Relaxed structures: amorphous SiO2/HfO2 with an oxide layer of 75% Sc and 25% Hg

Each slab has the added oxide between SiO2 below and HfO2 above. Learned potentials melted, quenched and relaxed it. DFT then relaxed only its middle, for up to 12 steps.

A slab (Hf24Hg2O107Sc6Si24), relaxed in r2SCAN:
163
Lattice="10.5 0 0 0 10.5 0 0 0 29" pbc="T T F"
O 6.141 0.869 5.315
O 4.824 8.987 5.436
O 6.362 3.542 5.541
O 5.346 5.989 5.493
O 8.602 1.873 5.602
O 3.577 0.885 5.935
Si 7.016 2.098 5.942
Si 4.957 0.007 6.043
O 0.947 1.643 6.076
O 10.083 3.88 6.064
O 9.335 6.486 6.126
Si 5.143 7.518 6.103
O 1.465 5.712 6.169
Si 9.977 2.309 6.41
Si 5.979 4.816 6.471
Si 10.425 5.354 6.621
O 6.708 7.78 6.583
O 1.809 9.721 6.727
Si 2.174 0.802 6.756
Si 7.979 6.825 7.001
O 3.753 7.246 6.966
O 7.331 5.355 7.19
Si 2.366 6.455 7.32
O 6.782 2.084 7.554
O 5.356 10.391 7.64
O 5.014 4.557 7.752
O 1.222 7.476 7.865
O 9.706 1.882 7.957
Si 1.21 9.049 8.075
O 10.347 5.186 8.236
O 8.545 7.534 8.321
Si 6.513 0.741 8.411
O 2.41 1.189 8.352
O 2.702 5.34 8.447
O 10.334 9.829 8.35
O 7.905 10.429 8.43
Si 9.359 0.531 8.791
Si 4.13 4.897 9.068
O 2.156 9.393 9.39
Si 2.427 0.444 9.788
Si 9.962 4.913 9.812
O 6.197 1.473 9.875
O 4.161 3.421 9.864
Si 8.693 7.405 9.889
O 4.608 6.03 10.105
O 9.594 3.401 10.166
O 8.648 5.808 10.174
O 10.153 7.904 10.316
O 9.314 0.63 10.415
O 3.824 0.807 10.474
O 7.499 8.289 10.508
Si 4.804 2.086 10.567
O 1.31 0.968 10.841
O 0.646 5.469 10.876
Sc 8.277 2.608 11.36
O 2.761 7.472 11.425
Si 10.474 0.44 11.601
Si 4.212 6.749 11.562
Hf 0.851 7.599 11.824
O 5.37 7.84 11.886
Hg 1.888 4.252 11.979
Si 6.95 8.059 12.015
O 5.23 2.347 12.092
O 0.194 9.522 12.303
O 7.962 4.061 12.419
O 9.778 1.573 12.571
O 4.146 5.666 12.713
O 7.927 6.967 12.677
O 7.301 9.415 12.899
O 3.126 3.42 13.307
O 0.029 6.851 13.482
Si 4.539 2.595 13.587
O 10.434 3.816 13.707
Hf 8.96 5.264 13.663
Si 10.296 2.244 14.058
O 6.63 1.206 14.171
Sc 8.889 8.311 14.217
Si 6.674 10.111 14.311
O 1.147 1.474 14.355
O 4.002 1.366 14.462
O 5.385 3.597 14.552
Sc 3.823 5.171 14.609
O 2.718 7.191 14.658
O 5.361 9.309 14.653
O 9.184 1.798 15.135
O 8.091 4.228 15.13
O 8.363 6.652 15.131
O 7.884 9.718 15.332
O 10.322 8.911 15.426
O 5.21 6.329 15.458
Hf 7.237 2.513 15.624
Sc 4.21 8.172 15.667
Hf 2.534 1.452 15.779
Hf 1.086 7.347 15.756
O 2.564 3.643 15.949
O 2.799 9.876 15.96
O 0.491 5.47 16.165
Hf 6.903 5.633 16.197
Sc 9.409 0.036 16.535
Si 1.777 4.731 16.891
O 2.765 6.047 17.014
O 0.719 1.044 17.183
O 6.536 3.752 17.154
O 7.801 1.497 17.288
O 1.28 8.272 17.528
O 7.107 6.907 17.556
O 3.44 1.286 17.731
O 4.082 8.29 17.788
Hf 2.796 9.774 17.935
O 1.445 4.027 18.304
O 9.642 9.856 18.482
O 4.081 4.603 18.797
Hf 7.303 2.729 18.902
Hf 3.669 6.531 18.93
Hf 0.275 1.01 19.138
O 8.094 4.573 19.119
Hf 3.647 2.786 19.23
Hf 0.25 8.309 19.302
Hg 10.21 4.518 19.398
Sc 7.325 6.461 19.387
O 1.545 9.931 19.523
O 9.035 1.921 19.716
O 5.511 2.122 19.658
O 5.416 6.863 19.816
O 1.902 7.019 19.771
O 9.194 7.123 19.762
O 1.899 1.99 19.855
O 0.215 3.235 21.435
O 3.708 3.237 21.433
O 7.216 3.234 21.432
O 0.213 8.484 21.43
O 3.708 8.486 21.43
O 7.216 8.484 21.427
O 0.217 0.708 21.625
O 3.716 0.712 21.624
O 7.217 0.709 21.626
O 0.219 5.956 21.626
O 3.716 5.96 21.625
O 7.218 5.958 21.619
Hf 1.966 1.829 21.917
Hf 5.468 1.826 21.916
Hf 8.968 1.826 21.917
Hf 1.966 7.077 21.916
Hf 5.468 7.076 21.911
Hf 8.969 7.075 21.913
Hf 0.217 4.491 23.019
Hf 3.716 4.494 23.016
Hf 7.218 4.492 23.012
Hf 0.216 9.739 23.015
Hf 3.716 9.743 23.014
Hf 7.217 9.739 23.013
O 1.968 0.392 23.444
O 5.467 0.39 23.442
O 8.968 0.389 23.444
O 1.966 3.201 23.389
O 5.466 3.202 23.384
O 8.967 3.199 23.388
O 1.969 5.643 23.446
O 5.47 5.642 23.44
O 8.966 5.641 23.442
O 5.467 8.45 23.379
O 8.966 8.447 23.382
O 1.964 8.451 23.385

A slab (Hf24Hg2O107Sc6Si24), relaxed in r2SCAN:
163
Lattice="10.5 0 0 0 10.5 0 0 0 29" pbc="T T F"
O 1.266 4.502 5.378
O 0.423 7.21 5.486
O 9.204 5.132 5.555
O 2.024 1.841 5.704
O 6.231 4.824 5.743
O 7.524 7.031 5.812
O 1.295 9.807 5.771
Si 0.225 5.643 5.942
O 9.134 9.117 5.926
O 6.347 9.361 5.893
O 3.734 3.728 6.087
Si 7.704 5.474 6.149
Si 2.143 3.384 6.207
Si 0.193 8.676 6.211
O 3.873 10.435 6.295
Si 2.305 0.413 6.437
Si 7.675 8.526 6.373
Si 4.957 4.532 6.771
Si 5.14 9.681 6.968
O 4.251 5.845 7.41
O 0.579 5.734 7.536
O 1.551 3.405 7.749
O 7.866 5.01 7.698
O 4.654 8.32 7.707
O 0.396 8.59 7.803
O 2.048 0.667 8.021
O 5.615 3.677 7.988
O 7.579 8.41 7.999
O 5.914 10.472 8.17
O 7.849 2.363 8.437
Si 7.139 3.821 8.517
Si 4.088 7.032 8.497
Si 1.022 4.642 8.661
O 2.556 7.418 8.848
Si 7.001 9.549 8.993
Si 1.189 8.236 9.151
O 8.245 0.004 9.376
Si 2.369 0.38 9.575
O 10.219 4.653 9.641
O 3.925 0.036 9.708
O 2.236 4.825 9.753
O 4.968 6.73 9.789
Si 7.747 1.47 9.869
O 0.2 7.31 10.029
O 1.502 9.573 10.002
O 7.098 4.308 10.055
O 6.187 1.391 10.409
O 6.177 9.281 10.368
O 2.062 1.61 10.564
Si 5.215 0.108 10.666
Si 10.203 5.927 10.692
O 8.582 1.753 11.219
O 8.7 6.124 11.197
Si 2.27 4.971 11.389
Si 7.443 5.103 11.418
Si 4.84 6.663 11.392
O 0.827 5.581 11.825
O 3.542 5.827 11.774
O 6.209 6.033 11.933
Si 1.829 2.175 12.071
O 0.27 2.581 12.129
O 4.54 8.056 12.092
O 4.602 0.104 12.169
O 2.576 3.617 12.249
Si 9.55 1.611 12.515
O 7.765 4.086 12.563
O 10.11 0.086 12.822
Si 4.454 9.278 13.11
O 2.236 1.269 13.302
Hg 8.943 8.914 13.581
O 8.995 2.079 13.969
O 3.129 9.13 14.032
O 5.805 9.294 14.026
Sc 7.363 3.211 14.226
Sc 1.224 10.303 14.213
O 6.074 1.558 14.39
Hg 7.98 6.792 14.536
O 2.521 5.975 14.578
O 0.69 8.44 14.894
Si 6.053 0.038 15.036
Sc 2.41 4.084 14.998
O 7.469 5.012 15.373
Hf 2.334 7.663 15.486
O 0.678 3.659 15.73
O 7.435 10.294 15.837
O 0.603 0.574 15.869
O 4.147 3.719 15.938
O 4.748 0.179 16.015
Sc 9.816 2.216 15.974
O 7.596 2.746 16.2
Sc 5.467 2.275 16.291
O 1.68 6.534 17.172
O 3.224 6.548 17.188
O 2.525 9.044 17.241
Hf 7.722 4.554 17.37
O 9.486 3.495 17.606
O 9.472 1.01 17.73
O 9.254 5.998 17.746
O 5.906 3.619 17.772
O 5.968 6.087 17.774
Hf 7.694 10.311 17.834
O 2.507 1.031 17.887
O 5.893 1.129 17.934
O 2.423 3.983 17.884
Sc 0.554 4.717 17.902
Hf 0.796 10.313 17.878
Hf 4.267 4.768 17.953
O 9.059 8.915 18.017
Hf 4.216 10.189 18.068
O 6.133 9.045 18.155
Hf 2.37 7.464 19.012
O 0.788 8.651 19.118
Hf 9.532 7.346 19.163
Hf 5.785 7.375 19.232
O 4.011 8.593 19.334
Hf 9.426 2.31 19.355
Hf 2.413 2.406 19.375
O 7.732 3.479 19.383
Hf 6.008 2.395 19.499
O 0.622 3.345 19.505
O 4.218 3.358 19.506
O 0.744 6.134 19.613
O 4.091 6.073 19.636
O 0.661 0.843 19.672
O 7.71 0.876 19.705
O 4.209 0.85 19.765
O 7.667 6.83 19.795
O 2.431 4.396 21.323
O 5.934 4.387 21.326
O 9.431 4.391 21.323
O 2.426 9.642 21.322
O 5.932 9.638 21.328
O 9.422 9.641 21.326
O 2.431 1.666 21.524
O 5.932 1.662 21.531
O 9.429 1.666 21.526
O 2.429 6.918 21.508
O 5.928 6.912 21.516
O 9.426 6.915 21.512
Hf 7.68 0.549 21.819
Hf 0.678 0.551 21.812
Hf 4.179 0.551 21.818
Hf 0.678 5.801 21.8
Hf 4.177 5.799 21.806
Hf 7.678 5.796 21.806
Hf 2.431 3.137 22.908
Hf 5.933 3.134 22.913
Hf 9.433 3.137 22.91
Hf 2.427 8.382 22.902
Hf 5.929 8.379 22.906
Hf 9.427 8.38 22.905
O 0.682 1.986 23.339
O 4.181 1.985 23.345
O 7.683 1.983 23.347
O 0.68 4.426 23.274
O 4.178 4.425 23.278
O 7.683 4.424 23.281
O 0.679 7.23 23.328
O 4.176 7.23 23.332
O 7.678 7.228 23.333
O 0.674 9.671 23.277
O 4.174 9.67 23.28
O 7.677 9.668 23.286

A slab (Hf24Hg2O107Sc6Si24), relaxed in r2SCAN:
163
Lattice="10.5 0 0 0 10.5 0 0 0 29" pbc="T T F"
O 4.432 2.27 5.242
O 1.666 3.479 5.359
O 6.175 0.134 5.528
O 9.395 3.806 5.587
O 7.003 2.709 5.66
O 8.606 9.774 5.911
Si 5.783 1.675 5.97
Si 3.135 2.977 5.976
O 7.207 5.324 6.202
O 6.801 7.912 6.184
O 0.163 8.031 6.234
Si 0.353 3.848 6.311
Si 7.929 3.869 6.313
Si 7.053 9.508 6.354
O 0.58 0.2 6.468
O 3.737 4.37 6.541
O 2.503 6.864 6.687
Si 10.016 9.482 6.651
O 0.433 5.36 6.927
O 2.725 1.775 6.981
Si 6.63 6.561 7.089
Si 0.928 6.899 7.14
Si 3.577 5.791 7.286
O 5.041 6.431 7.378
Si 1.262 1.297 7.471
O 0.365 2.667 7.457
O 5.627 1.62 7.604
O 8.175 3.65 7.9
O 6.676 9.743 7.927
O 9.646 9.429 8.219
O 7.392 6.573 8.534
Si 6.426 0.661 8.662
O 2.892 5.455 8.718
O 0.65 7.372 8.696
O 1.536 0.612 8.899
O 7.923 1.244 8.924
Si 8.1 2.812 9.27
Si 10.222 8.493 9.4
O 5.577 0.586 10.007
Si 8.076 6.618 10.003
O 6.77 3.295 10.139
O 8.941 7.957 10.185
O 9.35 2.911 10.288
Si 3.201 5.123 10.282
O 9.059 5.394 10.321
Si 1.617 0.037 10.368
O 4.789 5.454 10.519
O 4.742 7.937 10.507
O 0.592 9.29 10.495
O 3.131 9.978 10.472
O 3.196 3.522 10.682
O 6.991 6.66 11.186
Si 5.413 6.684 11.305
Si 9.322 4.158 11.352
O 2.339 5.902 11.37
Si 4.073 9.085 11.381
Si 5.528 0.771 11.606
O 1.283 1.032 11.622
Si 6.689 3.234 11.775
O 4.133 1.464 12.065
Si 3.773 3.039 12.112
O 6.771 1.622 12.177
O 5.363 9.777 12.181
O 7.987 3.985 12.331
O 0.079 4.252 12.267
O 5.269 3.719 12.416
O 3.163 8.578 12.634
O 5.12 6.887 12.919
Sc 1.298 5.527 13.05
Hg 1.371 10.33 13.214
O 2.743 3.27 13.316
O 0.217 7.156 13.584
Si 3.937 7.632 13.737
O 2.83 6.611 14.236
Si 0.205 7.999 14.905
O 4.441 8.726 14.9
O 1.424 9.216 14.928
O 1.174 4.548 15.012
O 9.412 9.036 14.996
Hf 2.111 2.83 15.18
Hg 6.007 9.98 15.308
O 3.372 1.122 15.666
Hf 9.382 0.302 15.784
O 0.415 1.562 15.758
O 3.637 3.872 15.936
O 7.469 0.774 15.957
Sc 2.458 5.719 15.98
Sc 5.491 4.756 16.202
O 7.18 5.767 16.173
Sc 2.905 9.731 16.18
O 0.54 7.159 16.281
O 4.325 6.367 16.406
Sc 3.941 1.865 17.539
O 5.783 2.888 17.498
O 1.95 2.913 17.554
O 2.928 8.361 17.638
O 9.729 10.299 17.62
O 5.386 0.249 17.795
O 2.197 0.283 17.857
O 9.259 5.152 17.946
Sc 7.171 1.5 18.039
O 9.104 2.359 17.98
O 2.145 5.723 18.041
Hf 7.458 6.329 17.983
Hf 0.537 1.564 18.134
O 5.639 5.311 18.167
Hf 0.193 6.595 18.245
Hf 4.148 6.809 18.395
O 8.887 7.748 18.395
O 6.034 7.858 18.354
O 3.847 2.906 19.352
Hf 9.094 3.762 19.414
Hf 2.164 4.116 19.386
O 0.648 8.202 19.39
Hf 2.353 9.408 19.393
Hf 9.407 9.38 19.426
Hf 5.533 9.519 19.411
Hf 5.612 3.872 19.51
O 7.498 10.35 19.619
O 7.283 2.72 19.699
O 0.485 2.9 19.666
O 0.462 0.218 19.86
O 3.918 0.199 19.946
O 7.522 5.3 19.869
O 0.416 5.396 19.911
O 3.895 5.385 19.931
O 3.967 8.189 19.876
O 2.198 4.223 21.541
O 5.697 4.226 21.539
O 9.207 4.224 21.541
O 2.199 9.473 21.54
O 5.7 9.477 21.54
O 9.207 9.473 21.541
O 2.199 1.501 21.736
O 5.695 1.504 21.733
O 9.196 1.502 21.738
O 2.195 6.751 21.74
O 5.695 6.753 21.736
O 9.192 6.75 21.739
Hf 0.447 0.388 22.024
Hf 3.946 0.39 22.024
Hf 7.445 0.392 22.025
Hf 0.444 5.638 22.027
Hf 3.944 5.641 22.026
Hf 7.443 5.64 22.027
Hf 2.198 2.975 23.125
Hf 5.696 2.976 23.124
Hf 9.199 2.975 23.125
Hf 2.196 8.226 23.126
Hf 5.696 8.226 23.125
Hf 9.196 8.225 23.126
O 0.448 1.829 23.548
O 3.948 1.829 23.55
O 7.444 1.83 23.549
O 0.448 4.269 23.5
O 3.946 4.271 23.498
O 7.447 4.269 23.496
O 0.448 9.518 23.498
O 3.946 9.521 23.496
O 7.448 9.52 23.495
O 0.443 7.078 23.55
O 3.946 7.08 23.551
O 7.442 7.079 23.553

A slab (Hf24Hg2O107Sc6Si24), relaxed in r2SCAN:
163
Lattice="10.5 0 0 0 10.5 0 0 0 29" pbc="T T F"
O 7.487 4.775 5.335
O 4.785 4.361 5.444
O 6.222 2.207 5.607
O 2.153 3.563 5.804
O 9.976 4.324 5.768
O 9.567 6.902 5.8
Si 6.265 3.812 5.893
O 1.538 8.068 6.02
O 0.274 1.742 6.093
Si 8.825 5.439 6.097
O 9.984 9.557 6.189
O 6.051 10.086 6.167
O 8.296 1.01 6.26
Si 0.625 3.317 6.338
Si 3.409 4.463 6.327
O 2.889 5.972 6.348
O 4.306 8.141 6.424
Si 10.488 8.053 6.538
Si 6.728 1.001 6.59
Si 9.77 0.587 6.681
Si 2.859 7.511 6.788
Si 5.507 8.925 7.17
O 6.395 3.799 7.513
O 8.242 5.737 7.584
O 6.797 7.999 7.608
O 0.604 3.731 7.892
O 3.838 4.085 7.861
O 6.477 1.127 8.218
O 0.049 7.833 8.189
O 9.853 0.628 8.288
Si 7.15 6.618 8.401
O 2.609 7.785 8.372
Si 5.287 4.387 8.523
O 4.895 9.647 8.488
O 5.663 5.964 8.589
Si 1.264 8.2 9.202
Si 5.76 0.206 9.327
Si 1.188 3.361 9.421
O 1.211 9.799 9.583
Si 0.085 0.504 9.714
O 2.739 2.92 9.652
O 7.675 7.172 9.83
O 0.52 2.02 9.995
O 5.244 3.65 9.954
O 4.721 1.079 10.207
O 6.761 9.805 10.246
O 0.79 4.662 10.305
Si 4.089 2.605 10.491
O 1.163 7.31 10.534
Si 7.208 8.325 10.88
O 9.65 0.199 10.97
Si 1.072 5.892 11.332
O 5.967 7.811 11.778
O 8.469 8.622 11.822
O 3.842 2.636 12.038
O 2.519 5.594 12.005
Hg 4.924 9.699 12.204
Si 9.235 9.948 12.324
O 0.013 6.07 12.521
Hg 3.29 7.255 13.124
O 8.226 0.38 13.178
O 10.475 9.463 13.214
Sc 3.42 4.152 13.327
O 2.548 10.291 13.321
O 8.136 6.448 13.535
O 5.587 0.69 13.605
O 4.825 5.492 13.713
Sc 6.254 6.754 13.788
O 2.049 2.516 13.931
Si 9.593 5.886 13.863
O 4.903 8.326 14.147
Si 1.28 9.644 14.213
Si 7.073 0.586 14.315
O 9.624 4.321 14.259
Hf 3.652 1.238 14.363
O 4.631 2.991 14.462
O 1.805 8.132 14.581
O 7.38 1.983 15.116
O 2.104 4.731 15.092
O 10.095 6.759 15.204
O 7.118 9.798 15.327
Si 1.764 3.131 15.413
O 0.755 10.468 15.508
Hf 8.865 3.322 15.775
O 7.262 4.6 15.814
O 6.728 7.295 15.919
O 4.045 10.444 15.859
Sc 5.643 3.493 15.978
Sc 8.604 8.312 16.046
O 0.353 2.679 16.058
Hf 1.593 6.699 16.092
Hf 5.178 8.687 16.101
O 2.882 2.245 16.282
O 3.689 7.328 16.485
O 1.002 8.024 17.335
Hf 0.209 0.753 17.378
O 8.891 1.93 17.437
O 5.639 2.073 17.431
O 9.055 9.857 17.362
O 9.026 4.524 17.484
O 5.408 4.857 17.578
Hf 7.353 5.734 17.588
O 2.205 5.334 17.679
Hf 3.84 0.866 17.795
O 8.478 7.379 17.803
O 5.576 9.928 17.752
O 2.041 0.012 17.965
Sc 7.257 0.886 17.989
Hf 3.993 6.296 18.279
O 0.533 2.397 18.714
O 5.668 7.621 18.696
O 3.561 2.442 19.008
Hf 9.154 3.378 19.143
Hf 1.938 3.844 19.137
Hf 1.67 8.755 19.121
Sc 5.501 3.404 19.221
Hf 9.124 8.726 19.21
O 7.317 2.267 19.409
O 3.185 7.606 19.398
Si 5.528 9.149 19.358
O 7.299 4.927 19.468
O 0.003 10.245 19.457
O 7.097 9.831 19.608
O 4.141 10.118 19.59
O 0.181 4.707 19.693
O 3.785 4.861 19.693
O 0.134 7.643 19.705
O 1.965 3.733 21.265
O 5.467 3.73 21.263
O 8.962 3.732 21.262
O 1.969 8.983 21.269
O 5.463 8.981 21.263
O 8.964 8.981 21.265
O 1.965 1.011 21.461
O 5.463 1.009 21.462
O 8.964 1.008 21.459
O 1.965 6.261 21.459
O 5.465 6.258 21.457
O 8.965 6.26 21.46
Hf 0.214 5.148 21.747
Hf 3.715 5.146 21.746
Hf 7.214 5.146 21.746
Hf 7.212 10.397 21.747
Hf 0.214 10.398 21.75
Hf 3.713 10.396 21.751
Hf 1.964 2.484 22.849
Hf 8.963 2.484 22.847
Hf 5.465 7.733 22.848
Hf 5.464 2.484 22.85
Hf 1.966 7.732 22.852
Hf 8.965 7.733 22.851
O 0.211 3.78 23.221
O 3.715 3.779 23.221
O 7.214 3.781 23.224
O 0.213 9.029 23.225
O 3.718 9.028 23.227
O 7.212 9.03 23.222
O 0.214 1.339 23.274
O 3.712 1.337 23.276
O 7.215 1.338 23.272
O 0.216 6.587 23.274
O 3.716 6.585 23.272
O 7.215 6.588 23.271

A slab (Hf24Hg2O107Sc6Si24), relaxed in r2SCAN:
163
Lattice="10.5 0 0 0 10.5 0 0 0 29" pbc="T T F"
O 8.751 1.072 5.318
O 0.899 1.515 5.435
O 9.747 3.645 5.526
O 7.981 8.925 5.596
O 6.188 0.344 5.796
O 3.649 1.097 5.85
O 9.071 6.394 5.802
Si 9.928 2.061 5.906
Si 7.746 10.481 6.035
O 7.373 4.471 6.174
Si 8.949 4.845 6.307
Si 2.13 1.106 6.433
Si 8.864 7.868 6.477
Si 5.07 1.144 6.648
O 10.311 8.581 6.556
O 5.533 2.681 6.814
O 1.906 10.106 7.01
Si 6.373 3.944 7.325
O 9.815 1.931 7.535
O 8.029 0.079 7.641
O 2.064 2.247 7.567
O 5.334 5.141 7.666
Si 0.784 9.171 7.693
O 9.45 4.824 7.864
O 8.181 7.773 7.962
O 4.922 0.519 8.148
O 1.421 7.861 8.379
Si 9.256 0.728 8.474
O 7.304 3.575 8.619
O 10.433 10.126 8.705
O 3.167 4.187 8.815
Si 4.35 5.271 8.934
Si 2.384 2.801 9.03
O 3.718 6.763 9.014
Si 8.494 4.514 9.162
Si 2.723 7.969 9.381
Si 8.434 7.305 9.507
O 3.498 9.381 9.54
Si 4.186 0.371 9.591
O 7.748 5.863 9.619
O 3.133 1.571 9.74
O 10.026 7.111 9.843
O 9.091 1.411 9.901
O 1.004 2.897 9.883
O 5.161 4.898 10.273
O 9.252 3.924 10.43
Si 10.084 2.529 10.616
O 1.983 7.72 10.826
O 7.848 8.149 10.766
O 5.04 0.678 10.956
Si 0.424 7.355 11.168
Si 5.272 4.252 11.759
O 3.907 3.227 11.91
O 6.228 2.897 11.961
O 0.653 5.989 12.027
Si 4.917 1.853 12.117
O 10.218 2.057 12.114
O 10.064 8.393 12.093
Si 8.479 7.923 12.286
Hg 3.227 6.52 12.6
O 8.677 6.308 12.728
O 5.513 5.474 12.751
Si 10.101 5.695 13.274
O 4.636 8.158 13.308
O 7.53 8.466 13.424
O 4.541 1.264 13.548
Hg 1.923 3.236 13.641
O 2.054 8.331 13.649
O 10.183 4.18 13.655
Sc 9.381 2.37 13.896
Sc 6.17 7.102 14.006
O 3.024 5.061 14.225
O 0.663 1.778 14.578
O 0.169 6.535 14.551
Si 1.018 7.868 14.802
Hf 3.689 8.85 14.91
O 8.068 3.446 15.001
O -0.001 9.032 15.194
O 2.713 0.056 15.484
O 8.938 0.814 15.508
O 6.162 5.484 15.457
Sc 4.335 1.471 15.555
O 6.119 0.39 15.748
O 5.364 8.003 15.74
Hf 0.656 0.312 15.829
Sc 4.11 4.699 15.822
O 2.913 2.978 15.941
Si 6.942 4.122 15.854
O 5.601 3.14 15.986
O 2.232 7.728 15.962
Si 7.597 0.425 16.332
O 7.902 9.604 17.304
O 7.461 4.198 17.456
O 0.614 1.469 17.562
O 7.549 1.547 17.635
O 0.534 4.003 17.709
O 4.005 6.683 17.701
O 3.931 9.234 17.653
O 0.561 9.405 17.676
O 4.092 1.507 17.765
O 4.046 4.092 17.823
O 0.449 6.872 17.834
O 7.561 7.044 17.767
Hf 5.648 7.999 17.766
Hf 2.287 2.919 17.953
Sc 9.317 2.96 18.011
Hf 2.25 8.068 18.071
Hf 9.326 8.133 18.082
Sc 5.731 2.865 18.175
O 5.922 9.564 19.134
Hf 4.08 0.143 19.213
Hf 0.499 5.408 19.242
Hf 7.493 5.557 19.227
Hf 7.584 0.248 19.289
Hf 0.581 0.256 19.275
Hf 4.05 5.455 19.325
O 9.181 4.38 19.401
O 2.263 4.347 19.487
O 5.858 4.359 19.533
O 2.285 9.584 19.512
O 9.276 9.559 19.515
O 2.248 1.62 19.645
O 9.327 1.628 19.638
O 5.74 6.892 19.649
O 5.851 1.536 19.735
O 2.307 6.858 19.713
O 9.245 6.893 19.726
O 0.537 0.48 21.371
O 4.038 0.475 21.369
O 7.542 0.473 21.37
O 0.545 5.73 21.377
O 4.037 5.723 21.374
O 7.538 5.724 21.372
O 0.54 3.008 21.562
O 4.04 3.001 21.566
O 7.542 3 21.565
O 4.04 8.249 21.568
O 0.541 8.256 21.565
O 7.541 8.25 21.566
Hf 2.288 1.889 21.852
Hf 5.789 1.887 21.853
Hf 9.292 1.888 21.855
Hf 2.29 7.137 21.86
Hf 5.79 7.136 21.857
Hf 9.292 7.139 21.856
Hf 0.541 4.473 22.957
Hf 4.039 4.472 22.957
Hf 7.541 4.472 22.955
Hf 0.541 9.726 22.956
Hf 4.041 9.723 22.954
Hf 7.542 9.723 22.955
O 2.288 0.518 23.324
O 5.79 0.516 23.326
O 9.288 0.516 23.33
O 2.29 5.767 23.336
O 5.788 5.765 23.329
O 9.287 5.766 23.327
O 2.288 3.324 23.381
O 5.79 3.324 23.38
O 9.292 3.324 23.383
O 2.29 8.577 23.384
O 5.791 8.575 23.38
O 9.292 8.575 23.383

A slab (Hf24Hg2O107Sc6Si24), relaxed in r2SCAN:
163
Lattice="10.5 0 0 0 10.5 0 0 0 30" pbc="T T F"
O 8.5 3.417 5.478
O 6.526 1.433 5.996
Si 7.221 2.867 6.397
O 3.839 0.305 6.566
O 5.876 3.805 6.61
Si 9.366 3.855 6.867
Si 5.399 0.698 6.962
O 9.153 5.465 7.019
O 0.466 3.497 7.087
O 6.089 9.77 7.23
O 1.533 9.385 7.417
Si 2.679 0.043 7.713
O 8.234 2.994 7.749
O 3.312 3.668 7.71
O 7.688 7.738 7.808
O 1.906 1.447 7.945
Si 4.943 3.433 7.921
Si 1.785 3.06 8.012
Si 8.811 6.591 8.14
O 5.182 1.82 8.153
O 10.291 7.312 8.333
Si 6.584 8.789 8.397
Si 1.046 8.331 8.596
O 2.461 7.602 9.039
O 5.242 8.067 9.02
O 5.672 4.279 9.1
O 3.459 9.999 9.059
O 8.081 5.749 9.338
O 7.314 9.8 9.446
O 1.367 3.552 9.509
Si 3.756 8.474 9.591
O 0.505 9.265 9.81
Si 6.904 4.865 10.014
O 7.754 3.741 10.806
Si 2.21 4.107 10.879
O 7.466 1.217 10.99
O 6.134 5.895 10.993
Si 7.352 10.148 11.003
O 3.656 3.324 11.064
O 2.496 5.723 11.054
O 3.651 8.208 11.166
Si 10.285 9.041 11.245
O 8.661 9.3 11.527
Si 8.155 2.482 11.722
O 10.403 7.475 11.705
O 9.732 2.006 11.783
Si 3.067 6.945 12.025
O 6.192 9.65 12.071
O 1.361 3.749 12.221
O 0.499 10.164 12.164
O 5.215 1.532 12.417
Si 4.509 2.99 12.451
Si 5.779 5.802 12.572
O 5.527 4.193 12.819
Si 10.338 0.97 12.871
O 4.31 6.424 12.899
O 1.969 7.548 13.063
Si 5.334 0.11 13.214
O 7.679 2.652 13.216
Si 0.365 7.29 13.29
O 6.906 6.651 13.352
O 3.413 2.819 13.616
Si 1.83 3.058 13.614
O 1.045 1.649 13.723
Sc 7.796 8.389 13.688
O 9.197 0.43 13.928
O 3.968 10.159 13.893
O 9.795 8.225 14.057
O 0.342 5.923 14.166
O 6.488 0.006 14.406
Hf 7.685 1.794 15.003
O 1.652 3.924 14.952
Si 1.31 5.439 15.39
O 9.362 2.661 15.565
O 2.493 6.517 15.636
O 7.411 8.247 15.626
Hg 10.341 0.064 15.689
O 6.294 2.897 15.728
Sc 3.271 10.111 15.819
O 4.308 8.381 16.241
Hf 6.27 9.688 16.588
O 7.836 0.433 16.709
Sc 6.24 4.489 16.745
Si 3.629 6.982 16.721
O 1.526 10.474 16.739
O 4.71 0.417 16.848
O 0.581 5.236 16.812
O 4.726 5.803 16.878
Hg 8.855 7.704 16.93
Hf 9.645 3.797 17.119
O 8.125 5.027 17.077
O 3.019 7.071 18.247
O 9.54 2.175 18.37
O 6.492 9.505 18.547
O 9.866 7.175 18.553
O 2.909 1.796 18.7
O 6.078 4.248 18.708
O 2.966 9.743 18.799
O 9.885 9.951 18.776
Sc 1.289 0.464 18.922
O 6.349 1.59 18.861
O 2.873 4.597 18.894
O 6.409 6.834 18.886
Hf 8.16 0.638 18.984
O 9.921 4.633 19.004
Sc 1.169 5.757 19.038
Hf 4.523 0.651 19.075
Hf 4.624 5.73 19.17
Sc 8.146 5.829 19.268
O 1.006 1.994 20.314
Hf 2.777 3.139 20.29
O 1.184 7.306 20.296
Hf 6.42 8.341 20.308
Hf 2.868 8.457 20.305
Hf 9.927 8.531 20.256
Hf 6.343 3.049 20.357
Hf 9.876 3.148 20.376
O 8.188 1.975 20.539
O 4.528 7.274 20.49
O 4.552 2.033 20.594
O 8.241 7.342 20.578
O 1.161 9.795 20.737
O 4.737 9.811 20.695
O 8.067 9.831 20.661
O 1.137 4.52 20.8
O 4.676 4.543 20.804
O 8.004 4.502 20.759
O 2.875 3.397 22.426
O 6.372 3.401 22.429
O 9.878 3.404 22.425
O 2.877 8.648 22.417
O 6.376 8.652 22.422
O 9.876 8.654 22.426
O 2.878 0.675 22.62
O 6.378 0.68 22.615
O 9.878 0.68 22.612
O 2.876 5.922 22.613
O 6.378 5.927 22.616
O 9.875 5.931 22.623
Hf 1.123 4.812 22.908
Hf 4.626 4.808 22.907
Hf 8.127 4.814 22.91
Hf 1.127 10.062 22.904
Hf 4.628 10.062 22.904
Hf 8.128 10.063 22.904
Hf 2.877 2.146 24.011
Hf 6.378 2.145 24.01
Hf 9.878 2.147 24.006
Hf 2.878 7.396 24.001
Hf 6.377 7.398 24.005
Hf 9.877 7.401 24.011
O 1.125 0.997 24.433
O 4.63 0.999 24.431
O 8.128 0.998 24.432
O 1.123 3.439 24.383
O 4.622 3.441 24.386
O 8.129 3.439 24.38
O 1.129 6.25 24.434
O 4.627 6.249 24.428
O 8.125 6.251 24.439
O 1.129 8.691 24.377
O 4.626 8.691 24.375
O 8.126 8.693 24.378
